Relaxed structures from a DFT study of EtNH2 adsorbed on bare α-Al2O3(0001)

They can include metastable forms and reference structures, such as a clean host or a free molecule. Learned potentials proposed many of the starting structures, and made any amorphous part.

A slab (Al56C2H7NO84), relaxed in r2SCAN+rVV10 with the first 35 atoms held:
150
Lattice="12.5758 0 0 -6.2879 10.891 0 0 0 28" pbc="T T F"
Al 0.001 0 5
Al 8.085 1.556 5
Al 3.594 3.112 5
Al -0.897 4.668 5
Al 7.187 6.224 5
Al 2.696 7.78 5
Al -1.796 9.335 5
O 11.002 0.59 5.137
O 1.299 1.069 5.137
O 3.871 1.453 5.137
O 6.511 2.146 5.137
O 9.383 2.625 5.137
O -0.621 3.009 5.137
O 2.019 3.702 5.137
O 4.892 4.181 5.137
O 7.464 4.565 5.137
O -2.472 5.258 5.137
O 0.401 5.737 5.137
O 2.972 6.121 5.137
O 5.612 6.814 5.137
O -4.091 7.293 5.137
O -1.519 7.677 5.137
O 1.121 8.369 5.137
O 3.994 8.848 5.137
O 6.565 9.233 5.137
O -3.37 9.925 5.137
O -0.498 10.404 5.137
O 2.074 10.789 5.137
Al 5.391 1.038 6.002
Al 0.899 2.594 6.002
Al 8.984 4.149 6.002
Al 4.492 5.705 6.002
Al 0.001 7.261 6.002
Al -4.49 8.817 6.002
Al 3.594 10.373 6.002
Al 2.695 0.521 6.284
Al 10.782 2.075 6.284
Al 6.288 3.631 6.284
Al 1.797 5.185 6.284
Al -2.694 6.742 6.283
Al 5.391 8.299 6.284
Al 0.899 9.854 6.283
O 4.278 0.061 7.283
O 6.793 0.561 7.283
O 9.592 0.934 7.283
O -0.217 1.617 7.278
O 2.302 2.115 7.278
O 5.103 2.492 7.283
O 7.868 3.173 7.284
O 10.379 3.675 7.277
O 0.612 4.048 7.278
O 3.384 4.734 7.277
O 5.896 5.229 7.283
O 8.694 5.602 7.282
O -1.114 6.284 7.282
O 1.404 6.785 7.283
O 4.205 7.159 7.284
O 6.971 7.84 7.282
O -3.087 8.339 7.284
O -0.287 8.713 7.284
O 2.48 9.397 7.284
O 4.997 9.896 7.283
O -4.777 10.263 7.277
Al 0.008 0.003 8.175
Al 8.084 1.557 8.18
Al 3.588 3.115 8.175
Al -0.897 4.661 8.173
Al 7.188 6.224 8.179
Al 2.696 7.78 8.18
Al -1.796 9.335 8.179
Al 5.387 1.04 8.579
Al 0.9 2.593 8.609
Al 8.984 4.149 8.577
Al 4.492 5.705 8.578
Al 0 7.257 8.577
Al -4.491 8.818 8.58
Al 3.598 10.374 8.578
O 8.38 0.104 9.485
O 11.172 0.475 9.479
O 1.114 0.956 9.454
O 3.885 1.659 9.479
O 6.681 2.029 9.483
O 9.199 2.538 9.488
O -0.628 3.226 9.451
O 2.21 3.598 9.454
O 4.708 4.097 9.488
O 7.48 4.769 9.485
O -2.308 5.141 9.486
O 0.215 5.648 9.478
O 2.989 6.323 9.489
O 5.783 6.698 9.483
O 8.3 7.202 9.482
O -1.503 7.881 9.484
O 1.291 8.251 9.483
O 3.808 8.76 9.483
O 6.582 9.434 9.484
O -3.201 9.809 9.486
O -0.684 10.315 9.482
Al 2.68 0.537 10.481
Al 10.806 2.079 10.474
Al 6.282 3.629 10.481
Al 1.788 5.162 10.48
Al -2.691 6.738 10.48
Al 5.394 8.305 10.479
Al 0.898 9.854 10.479
Al 0.01 0.024 10.758
Al 8.092 1.557 10.763
Al 3.569 3.105 10.758
Al -0.882 4.65 10.752
Al 7.186 6.225 10.762
Al 2.694 7.772 10.763
Al -1.801 9.341 10.762
O 6.968 0.448 11.623
O 9.614 1.145 11.629
O -0.379 1.547 11.6
O 2.445 2.008 11.6
O 5.102 2.699 11.623
O 7.681 3.078 11.625
O -2.011 3.558 11.635
O 0.629 4.223 11.593
O 3.187 4.628 11.645
O 6.069 5.114 11.624
O 8.707 5.812 11.625
O -1.294 6.178 11.625
O 1.575 6.662 11.627
O 4.217 7.367 11.623
O 6.785 7.748 11.625
O -2.913 8.225 11.625
O -0.278 8.922 11.621
O 2.294 9.3 11.622
O 5.178 9.792 11.622
O -4.77 10.482 11.638
O -2.202 10.863 11.627
Al 5.389 1.039 11.712
Al 8.984 4.15 11.687
Al 4.49 5.703 11.695
Al -0.001 7.259 11.702
Al -4.491 8.819 11.712
Al 3.596 10.371 11.707
Al 0.899 2.593 12.071
H 10.952 2.021 13.717
N 0.994 2.753 14.027
H -0.498 4.21 14.073
H 1.798 3.364 14.166
H 1.227 1.865 14.464
C -1.342 2.333 14.723
C -0.216 3.345 14.677
H 10.362 2.779 15.204
H 11.519 1.453 15.306
H 0.048 3.691 15.68

A slab (Al56C2H7NO84), relaxed in r2SCAN+rVV10 with the first 35 atoms held:
150
Lattice="12.5758 0 0 -6.2879 10.891 0 0 0 28" pbc="T T F"
Al 0.001 0 5
Al 8.085 1.556 5
Al 3.594 3.112 5
Al -0.897 4.668 5
Al 7.187 6.224 5
Al 2.696 7.78 5
Al -1.796 9.335 5
O 11.002 0.59 5.137
O 1.299 1.069 5.137
O 3.871 1.453 5.137
O 6.511 2.146 5.137
O 9.383 2.625 5.137
O -0.621 3.009 5.137
O 2.019 3.702 5.137
O 4.892 4.181 5.137
O 7.464 4.565 5.137
O -2.472 5.258 5.137
O 0.401 5.737 5.137
O 2.972 6.121 5.137
O 5.612 6.814 5.137
O -4.091 7.293 5.137
O -1.519 7.677 5.137
O 1.121 8.369 5.137
O 3.994 8.848 5.137
O 6.565 9.233 5.137
O -3.37 9.925 5.137
O -0.498 10.404 5.137
O 2.074 10.789 5.137
Al 5.391 1.038 6.002
Al 0.899 2.594 6.002
Al 8.984 4.149 6.002
Al 4.492 5.705 6.002
Al 0.001 7.261 6.002
Al -4.49 8.817 6.002
Al 3.594 10.373 6.002
Al 2.695 0.521 6.284
Al 10.782 2.075 6.284
Al 6.288 3.631 6.284
Al 1.797 5.185 6.284
Al -2.694 6.742 6.284
Al 5.391 8.299 6.284
Al 0.899 9.854 6.283
O 4.277 0.06 7.283
O 6.793 0.56 7.284
O 9.592 0.934 7.283
O -0.217 1.618 7.278
O 2.302 2.116 7.278
O 5.103 2.491 7.282
O 7.868 3.174 7.284
O 10.379 3.675 7.277
O 0.612 4.048 7.277
O 3.384 4.734 7.277
O 5.896 5.229 7.282
O 8.694 5.603 7.283
O -1.114 6.284 7.283
O 1.403 6.785 7.283
O 4.205 7.159 7.284
O 6.972 7.84 7.283
O -3.087 8.339 7.284
O -0.287 8.713 7.284
O 2.48 9.397 7.284
O 4.997 9.896 7.283
O -4.777 10.263 7.277
Al 0.007 0.004 8.174
Al 8.085 1.557 8.18
Al 3.589 3.116 8.175
Al -0.897 4.661 8.173
Al 7.187 6.225 8.179
Al 2.696 7.779 8.18
Al -1.795 9.335 8.18
Al 5.387 1.04 8.579
Al 0.9 2.594 8.609
Al 8.984 4.15 8.577
Al 4.492 5.705 8.58
Al 0.001 7.257 8.578
Al -4.49 8.818 8.578
Al 3.597 10.374 8.577
O 8.38 0.104 9.485
O 11.171 0.474 9.477
O 1.115 0.955 9.454
O 3.886 1.659 9.479
O 6.681 2.029 9.482
O 9.199 2.539 9.488
O -0.627 3.227 9.452
O 2.21 3.599 9.454
O 4.71 4.095 9.484
O 7.48 4.77 9.485
O -2.308 5.142 9.487
O 0.215 5.647 9.48
O 2.988 6.325 9.486
O 5.784 6.699 9.482
O 8.3 7.204 9.483
O -1.503 7.881 9.484
O 1.291 8.252 9.483
O 3.809 8.761 9.483
O 6.585 9.434 9.488
O -3.204 9.809 9.49
O -0.685 10.315 9.483
Al 2.68 0.54 10.481
Al 10.805 2.08 10.476
Al 6.281 3.63 10.479
Al 1.79 5.163 10.482
Al -2.69 6.738 10.481
Al 5.393 8.304 10.48
Al 0.899 9.854 10.479
Al 0.009 0.025 10.755
Al 8.091 1.558 10.763
Al 3.57 3.108 10.757
Al -0.88 4.648 10.752
Al 7.186 6.225 10.763
Al 2.694 7.772 10.762
Al -1.8 9.341 10.763
O 6.967 0.448 11.622
O 9.613 1.146 11.63
O -0.379 1.55 11.59
O 2.447 2.012 11.6
O 5.102 2.7 11.622
O 7.681 3.079 11.624
O -2.01 3.559 11.636
O 0.63 4.224 11.603
O 3.19 4.631 11.637
O 6.069 5.115 11.625
O 8.707 5.812 11.625
O -1.292 6.178 11.625
O 1.576 6.663 11.626
O 4.217 7.368 11.624
O 6.785 7.748 11.625
O -2.913 8.225 11.625
O -0.278 8.922 11.623
O 2.294 9.3 11.621
O 5.178 9.793 11.622
O -4.771 10.486 11.645
O -2.203 10.864 11.628
Al 5.389 1.041 11.712
Al 8.984 4.15 11.688
Al 4.491 5.704 11.712
Al 0 7.259 11.709
Al -4.491 8.821 11.694
Al 3.596 10.372 11.7
Al 0.901 2.594 12.071
H -0.688 4.619 13.794
H -1.212 2.191 14.004
N 0.863 2.388 14.024
H 1.125 1.411 14.151
H 1.584 2.94 14.484
C -0.467 2.652 14.655
C -0.708 4.142 14.774
H -1.687 4.321 15.22
H 0.041 4.615 15.414
H -0.505 2.168 15.634

A slab (Al56C2H7NO84), relaxed in r2SCAN+rVV10 with the first 35 atoms held:
150
Lattice="12.5758 0 0 -6.2879 10.891 0 0 0 28" pbc="T T F"
Al 0.001 0 5
Al 8.085 1.556 5
Al 3.594 3.112 5
Al -0.897 4.668 5
Al 7.187 6.224 5
Al 2.696 7.78 5
Al -1.796 9.335 5
O 11.002 0.59 5.137
O 1.299 1.069 5.137
O 3.871 1.453 5.137
O 6.511 2.146 5.137
O 9.383 2.625 5.137
O -0.621 3.009 5.137
O 2.019 3.702 5.137
O 4.892 4.181 5.137
O 7.464 4.565 5.137
O -2.472 5.258 5.137
O 0.401 5.737 5.137
O 2.972 6.121 5.137
O 5.612 6.814 5.137
O -4.091 7.293 5.137
O -1.519 7.677 5.137
O 1.121 8.369 5.137
O 3.994 8.848 5.137
O 6.565 9.233 5.137
O -3.37 9.925 5.137
O -0.498 10.404 5.137
O 2.074 10.789 5.137
Al 5.391 1.038 6.002
Al 0.899 2.594 6.002
Al 8.984 4.149 6.002
Al 4.492 5.705 6.002
Al 0.001 7.261 6.002
Al -4.49 8.817 6.002
Al 3.594 10.373 6.002
Al 2.696 0.519 6.283
Al 10.78 2.075 6.284
Al 6.288 3.633 6.284
Al 1.799 5.187 6.284
Al -2.695 6.743 6.284
Al 5.39 8.296 6.285
Al 0.899 9.853 6.283
O 4.277 0.06 7.282
O 6.794 0.559 7.284
O 9.594 0.934 7.283
O -0.214 1.618 7.284
O 2.302 2.117 7.282
O 5.105 2.483 7.276
O 7.871 3.172 7.283
O 10.386 3.672 7.284
O 0.609 4.046 7.283
O 3.376 4.729 7.278
O 5.896 5.227 7.278
O 8.695 5.603 7.283
O -1.114 6.285 7.284
O 1.396 6.786 7.277
O 4.205 7.159 7.279
O 6.977 7.846 7.278
O -3.087 8.341 7.283
O -0.288 8.714 7.283
O 2.479 9.396 7.283
O 4.997 9.897 7.283
O -4.778 10.271 7.284
Al 0.001 -0.001 8.18
Al 8.085 1.556 8.18
Al 3.601 3.115 8.171
Al -0.898 4.669 8.18
Al 7.182 6.227 8.176
Al 2.696 7.772 8.175
Al -1.796 9.336 8.179
Al 5.391 1.038 8.578
Al 0.902 2.595 8.576
Al 8.98 4.152 8.579
Al 4.493 5.705 8.61
Al 0.001 7.261 8.578
Al -4.491 8.816 8.58
Al 3.594 10.368 8.577
O 8.379 0.102 9.483
O 11.172 0.472 9.484
O 1.114 0.982 9.485
O 3.888 1.654 9.483
O 6.679 2.03 9.487
O 9.197 2.536 9.483
O -0.601 3.215 9.487
O 2.188 3.585 9.478
O 4.709 4.066 9.452
O 7.478 4.77 9.481
O -2.301 5.141 9.483
O 0.217 5.65 9.489
O 2.966 6.338 9.453
O 5.804 6.709 9.456
O 8.302 7.207 9.486
O -1.504 7.882 9.484
O 1.285 8.252 9.488
O 3.809 8.759 9.479
O 6.582 9.437 9.487
O -3.199 9.81 9.483
O -0.682 10.315 9.483
Al 2.7 0.524 10.479
Al 10.78 2.075 10.48
Al 6.273 3.65 10.482
Al 1.824 5.192 10.477
Al -2.701 6.741 10.48
Al 5.383 8.273 10.48
Al 0.903 9.849 10.48
Al 3.604 3.135 10.747
Al 8.081 1.562 10.762
Al -0.891 4.67 10.764
Al 7.162 6.218 10.76
Al 2.714 7.76 10.757
Al -1.796 9.336 10.762
Al 6.287 10.883 10.763
O 6.97 0.445 11.625
O 9.604 1.143 11.622
O -0.4 1.521 11.622
O 2.486 2.014 11.621
O 5.11 2.702 11.636
O 7.678 3.084 11.627
O -2.015 3.561 11.623
O 0.632 4.258 11.631
O 3.218 4.657 11.591
O 6.04 5.121 11.607
O 8.696 5.811 11.623
O -1.3 6.192 11.625
O 1.585 6.669 11.642
O 4.226 7.333 11.597
O 6.783 7.742 11.639
O -2.913 8.226 11.625
O -0.276 8.923 11.625
O 2.3 9.29 11.623
O 5.169 9.774 11.628
O -4.765 10.479 11.624
O -2.197 10.859 11.625
Al 5.393 1.038 11.702
Al 0.902 2.592 11.691
Al 8.982 4.151 11.713
Al 0.004 7.262 11.693
Al -4.492 8.815 11.708
Al 3.592 10.371 11.7
Al 4.494 5.701 12.076
H 3.627 3.237 13.768
H 2.357 5.379 14.001
N 4.4 5.819 14.042
H 4.378 6.822 14.217
H 5.249 5.466 14.479
C 3.204 5.159 14.653
C 3.429 3.666 14.751
H 2.542 3.184 15.162
H 4.269 3.434 15.412
H 3.016 5.593 15.639

A slab (Al56C2H7NO84), relaxed in r2SCAN+rVV10 with the first 35 atoms held:
150
Lattice="12.5758 0 0 -6.2879 10.891 0 0 0 28" pbc="T T F"
Al 0.001 0 5
Al 8.085 1.556 5
Al 3.594 3.112 5
Al -0.897 4.668 5
Al 7.187 6.224 5
Al 2.696 7.78 5
Al -1.796 9.335 5
O 11.002 0.59 5.137
O 1.299 1.069 5.137
O 3.871 1.453 5.137
O 6.511 2.146 5.137
O 9.383 2.625 5.137
O -0.621 3.009 5.137
O 2.019 3.702 5.137
O 4.892 4.181 5.137
O 7.464 4.565 5.137
O -2.472 5.258 5.137
O 0.401 5.737 5.137
O 2.972 6.121 5.137
O 5.612 6.814 5.137
O -4.091 7.293 5.137
O -1.519 7.677 5.137
O 1.121 8.369 5.137
O 3.994 8.848 5.137
O 6.565 9.233 5.137
O -3.37 9.925 5.137
O -0.498 10.404 5.137
O 2.074 10.789 5.137
Al 5.391 1.038 6.002
Al 0.899 2.594 6.002
Al 8.984 4.149 6.002
Al 4.492 5.705 6.002
Al 0.001 7.261 6.002
Al -4.49 8.817 6.002
Al 3.594 10.373 6.002
Al 2.695 0.521 6.284
Al 10.782 2.075 6.284
Al 6.288 3.631 6.284
Al 1.797 5.185 6.285
Al -2.694 6.742 6.284
Al 5.391 8.299 6.284
Al 0.899 9.854 6.283
O 4.278 0.061 7.282
O 6.793 0.561 7.283
O 9.592 0.935 7.284
O -0.217 1.617 7.278
O 2.302 2.116 7.278
O 5.103 2.492 7.282
O 7.868 3.173 7.284
O 10.379 3.675 7.277
O 0.612 4.048 7.278
O 3.384 4.734 7.277
O 5.896 5.23 7.283
O 8.694 5.602 7.282
O -1.114 6.284 7.283
O 1.404 6.785 7.283
O 4.204 7.16 7.285
O 6.971 7.84 7.282
O -3.087 8.339 7.283
O -0.287 8.713 7.283
O 2.48 9.397 7.284
O 4.997 9.896 7.283
O -4.777 10.263 7.277
Al 0.008 0.003 8.174
Al 8.084 1.557 8.18
Al 3.588 3.115 8.175
Al -0.898 4.661 8.175
Al 7.187 6.225 8.179
Al 2.696 7.78 8.18
Al -1.796 9.335 8.179
Al 5.388 1.039 8.578
Al 0.899 2.594 8.609
Al 8.984 4.149 8.576
Al 4.492 5.705 8.579
Al 0 7.257 8.578
Al -4.491 8.818 8.58
Al 3.598 10.375 8.577
O 8.38 0.103 9.485
O 11.171 0.475 9.48
O 1.115 0.956 9.453
O 3.886 1.659 9.478
O 6.681 2.029 9.482
O 9.199 2.539 9.489
O -0.628 3.227 9.453
O 2.21 3.598 9.455
O 4.709 4.097 9.487
O 7.48 4.769 9.485
O -2.309 5.141 9.487
O 0.215 5.647 9.479
O 2.989 6.324 9.488
O 5.783 6.699 9.483
O 8.299 7.203 9.481
O -1.504 7.881 9.483
O 1.291 8.251 9.483
O 3.808 8.762 9.485
O 6.582 9.435 9.484
O -3.201 9.81 9.486
O -0.684 10.315 9.482
Al 2.681 0.537 10.479
Al 10.806 2.08 10.478
Al 6.282 3.63 10.48
Al 1.788 5.161 10.48
Al -2.691 6.739 10.479
Al 5.394 8.306 10.48
Al 0.898 9.853 10.479
Al 0.011 0.025 10.755
Al 8.091 1.558 10.764
Al 3.571 3.107 10.757
Al -0.88 4.649 10.756
Al 7.186 6.227 10.762
Al 2.693 7.771 10.763
Al -1.801 9.34 10.761
O 6.968 0.448 11.622
O 9.614 1.145 11.628
O -0.375 1.55 11.596
O 2.451 2.008 11.6
O 5.103 2.699 11.622
O 7.68 3.079 11.624
O -2.012 3.559 11.638
O 0.63 4.221 11.598
O 3.188 4.629 11.642
O 6.069 5.115 11.624
O 8.706 5.814 11.624
O -1.295 6.179 11.623
O 1.575 6.661 11.628
O 4.217 7.368 11.624
O 6.785 7.749 11.625
O -2.914 8.225 11.624
O -0.279 8.921 11.621
O 2.292 9.299 11.622
O 5.178 9.796 11.624
O -4.77 10.483 11.638
O -2.202 10.863 11.626
Al 5.389 1.04 11.712
Al 8.982 4.151 11.68
Al 4.49 5.704 11.7
Al -0.002 7.258 11.707
Al -4.491 8.82 11.714
Al 3.593 10.371 11.694
Al 0.907 2.589 12.072
H 11.667 0.807 13.845
N 0.935 2.732 14.032
H -1.077 3.298 13.973
H 1.401 3.623 14.191
H 1.514 2.017 14.464
C -0.429 2.737 14.649
C 11.647 1.317 14.809
H 10.622 1.324 15.178
H -0.315 0.758 15.521
H -0.391 3.253 15.611
